Relaxed surfaces of Ta3Al (Pm-3n)

Miller indices refer to the conventional cell with roughly a = 5.2 Å. A slab's termination, or an adsorbate's site, needn't be the most stable one. Unless it was free, the lattice is the bulk crystal's, which may come from another functional.

A (111) slab (16 Al and 48 Ta atoms), relaxed in r2SCAN:
64
Lattice="7.3265 0 0 0 12.6898 0 0 0 26.8641" pbc="T T F"
Al 7.319 0.01 7.738
Ta 4.292 0.559 8.347
Ta 2.013 2.332 8.356
Ta 4.69 3.352 8.351
Ta 0.567 6.964 8.375
Ta 5.734 8.749 8.354
Ta 1.024 9.794 8.365
Al 0.008 4.229 9.043
Al 3.654 10.581 9.085
Ta 1.858 0.092 9.742
Ta 6.308 1.563 9.745
Ta 2.848 4.677 9.736
Ta 5.497 6.487 9.713
Ta 2.623 7.889 9.745
Ta 6.481 11.043 9.749
Al 3.664 2.105 10.577
Al 7.322 8.477 10.594
Ta 0.964 2.623 11.141
Ta 5.443 4.227 11.112
Ta 0.921 5.883 11.113
Ta 4.615 8.953 11.132
Ta 1.791 10.55 11.169
Ta 4.581 12.205 11.166
Al 3.66 6.351 11.956
Al 0.003 12.687 11.975
Ta 2.759 0.475 12.723
Ta 5.53 2.139 12.713
Ta 2.694 3.734 12.692
Ta 6.4 6.829 12.714
Ta 1.884 8.486 12.717
Ta 6.371 10.066 12.751
Al 7.318 4.235 13.42
Al 3.671 10.57 13.444
Ta 0.904 1.64 14.141
Ta 4.619 4.739 14.113
Ta 1.779 6.318 14.147
Ta 4.59 7.975 14.15
Ta 0.969 11.071 14.173
Ta 5.46 12.666 14.151
Al 3.66 2.118 14.889
Al 0.003 8.454 14.908
Ta 6.408 2.599 15.698
Ta 1.872 4.255 15.695
Ta 6.374 5.852 15.732
Ta 2.699 12.182 15.723
Ta 2.742 8.922 15.751
Ta 5.547 10.578 15.753
Al 7.326 0.01 16.287
Al 3.668 6.327 16.27
Ta 4.682 0.552 17.119
Ta 1.806 2.023 17.123
Ta 4.509 3.762 17.115
Ta 1.04 6.916 17.119
Ta 0.815 10.128 17.128
Ta 5.493 8.318 17.151
Al 0.009 4.223 17.779
Al 3.655 10.576 17.821
Ta 6.697 1.556 18.518
Ta 2.639 5.011 18.5
Ta 5.256 6.056 18.51
Ta 3.096 7.841 18.489
Ta 6.3 11.452 18.513
Ta 1.65 12.473 18.508
Al 3.67 2.105 19.126

A (110) slab (6 Al and 18 Ta atoms), relaxed in r2SCAN with the first 8 atoms held:
24
Lattice="5.1806 0 0 0 7.3265 0 0 0 24.9739" pbc="T T F"
Al 2.59 0 11.113
Al 0 3.663 11.113
Ta 2.59 4.579 12.029
Ta 0 6.411 12.029
Ta 1.295 1.832 12.945
Ta 3.885 1.832 12.945
Ta 0 4.579 13.861
Ta 2.59 6.411 13.861
Al 0 0.136 7.648
Al 2.59 3.527 7.648
Ta 2.59 0.793 8.419
Ta 0 2.87 8.419
Ta 1.295 5.495 9.273
Ta 3.885 5.495 9.273
Ta 0 0.994 10.254
Ta 2.59 2.669 10.254
Al 0 0.026 14.722
Al 2.59 3.637 14.722
Ta 2.59 0.935 15.874
Ta 0 2.728 15.874
Ta 1.295 5.495 16.444
Ta 3.885 5.495 16.444
Ta 0 0.6 17.362
Ta 2.59 3.063 17.362

A (221) slab (24 Al and 72 Ta atoms), relaxed in r2SCAN:
96
Lattice="11.5842 0 0 -4.6337 13.901 0 0 0 25.2612" pbc="T T F"
Al 1.189 0.369 7.678
Ta 7.995 5.984 7.684
Ta 5.673 12.851 7.684
Ta 8.001 0.442 8.12
Ta 5.675 7.397 8.123
Ta 5.637 4.605 8.404
Ta 3.264 11.54 8.412
Ta -0.394 4.397 8.476
Al 2.419 4.686 8.474
Ta -2.768 11.48 8.469
Al 0.046 11.682 8.458
Ta 10.32 1.517 8.882
Ta 7.957 8.512 8.927
Ta 3.529 0.401 9.204
Ta 8.263 3.825 9.182
Ta 1.17 7.353 9.245
Ta 5.886 10.717 9.224
Al 5.869 1.931 9.32
Al 3.534 8.866 9.322
Ta 1.134 2.321 9.68
Ta -1.212 9.33 9.672
Ta -1.716 6.182 9.902
Ta -4.101 13.058 10.04
Ta 4.162 6.119 10.054
Ta 1.83 13.072 10.055
Al 7.014 6.189 10.204
Al 4.665 13.123 10.206
Ta 3.505 3.051 10.504
Ta 1.156 10.008 10.477
Ta 1.067 5.295 10.801
Ta -1.25 12.234 10.834
Ta 8.173 1.714 10.874
Ta 5.841 8.659 10.896
Al -1.144 3.486 10.963
Al -3.468 10.435 10.993
Ta 5.809 3.905 11.309
Ta 3.473 10.834 11.333
Ta 5.17 0.725 11.768
Al 2.322 0.778 11.797
Ta 11.061 0.788 11.804
Al -0.003 7.749 11.785
Ta 2.834 7.668 11.76
Ta 8.747 7.75 11.77
Ta 8.128 4.585 12.223
Ta 5.792 11.52 12.256
Ta 1.212 3.304 12.571
Al 3.477 5.02 12.629
Ta -1.111 10.256 12.574
Al 1.156 11.97 12.632
Ta 5.745 6.734 12.688
Ta 3.422 13.686 12.69
Ta -1.158 5.47 13.005
Ta -3.494 12.405 13.038
Al 6.946 2.311 13.465
Ta 9.79 2.301 13.457
Ta 4.097 2.365 13.494
Al 4.636 9.242 13.476
Ta 7.471 9.24 13.491
Ta 1.8 9.322 13.501
Ta 1.161 6.156 13.928
Ta -1.175 13.085 13.952
Al 8.102 6.555 14.268
Al 5.778 13.505 14.298
Ta 1.095 1.375 14.387
Ta 5.884 4.756 14.427
Ta -1.207 8.331 14.365
Ta 3.567 11.696 14.46
Ta 5.763 0.038 14.757
Ta 3.478 6.982 14.784
Al -0.032 3.867 15.055
Al -2.38 10.801 15.057
Ta 2.804 3.918 15.207
Ta 8.735 3.932 15.221
Ta 0.472 10.872 15.208
Ta 6.35 10.808 15.359
Ta 8.133 0.768 15.582
Ta 5.845 7.66 15.589
Al 3.399 1.158 15.941
Al 1.1 8.124 15.939
Ta -1.252 6.273 16.038
Ta 3.464 9.637 16.017
Ta 5.738 2.689 16.057
Ta -3.63 13.165 16.079
Ta 8.261 8.478 16.334
Ta 10.531 1.572 16.38
Al 4.588 5.308 16.804
Ta 1.369 5.45 16.849
Ta 7.402 5.51 16.793
Al 2.215 12.304 16.787
Ta 5.028 12.593 16.785
Ta -1.004 12.385 16.857
Ta 1.267 2.647 17.141
Ta -1.041 9.593 17.139
Al 8.079 2.72 17.583
Ta -1.039 4.139 17.577
Ta -3.361 11.006 17.577

A (321) slab (16 Al and 48 Ta atoms), relaxed in r2SCAN with the first 24 atoms held:
64
Lattice="8.9731 0 0 2.991 11.1914 0 0 0 25.6305" pbc="T T F"
Ta 5.234 5.796 11.258
Ta 3.739 8.593 11.258
Ta 8.225 1.998 11.604
Ta 9.721 7.594 11.604
Al 5.982 10.392 11.604
Al 10.469 10.392 11.604
Ta 5.234 0.999 11.95
Ta 3.739 3.797 11.95
Ta 2.243 1.799 12.642
Ta 9.721 4.596 12.642
Ta 6.73 3.597 12.988
Al 2.991 6.395 12.988
Al 7.478 6.395 12.988
Ta 8.225 9.193 12.988
Ta 5.234 8.194 13.334
Ta 3.739 10.992 13.334
Ta 6.73 0.6 14.027
Ta 11.216 8.993 14.027
Al 4.487 2.398 14.373
Al 8.973 2.398 14.373
Ta 5.234 5.196 14.373
Ta 6.73 10.792 14.373
Ta 2.243 4.197 14.719
Ta 9.721 6.995 14.719
Al 7.296 11.162 7.601
Al 8.95 0.105 7.651
Ta 5.416 2.573 7.69
Ta 6.772 8.145 7.799
Ta 2.074 1.973 7.878
Ta 9.978 4.665 8.061
Ta 6.563 5.295 8.476
Ta 8.262 2.731 8.615
Al 4.396 7.177 8.839
Ta 5.182 9.902 8.847
Ta 3.778 4.234 8.915
Al 8.973 7.17 8.966
Ta 6.712 0.641 9.23
Ta 11.092 9.106 9.172
Ta 3.714 1.466 9.849
Ta 8.239 9.755 9.898
Ta 0.805 0.42 10.235
Ta 2.257 5.97 10.227
Al 1.508 3.197 10.307
Al 5.995 3.201 10.298
Ta 8.228 4.966 10.504
Ta 6.68 7.816 10.553
Ta 8.222 4.976 15.397
Ta 6.705 7.832 15.487
Al 4.473 9.64 15.617
Ta 3.718 6.902 15.678
Al 8.988 9.592 15.669
Ta 2.212 1.223 15.893
Ta 6.682 2.933 15.994
Ta 8.376 0.323 16.19
Ta 5.189 0.988 16.633
Ta 3.908 3.746 16.697
Ta 9.588 3.08 16.943
Al 6.036 5.579 17.067
Al 1.709 5.678 17.101
Ta 11.254 8.745 17.06
Ta 8.453 7.259 17.262
Ta 6.679 9.975 17.27
Ta 4.913 8.103 17.855
Ta 4.142 10.75 18.047
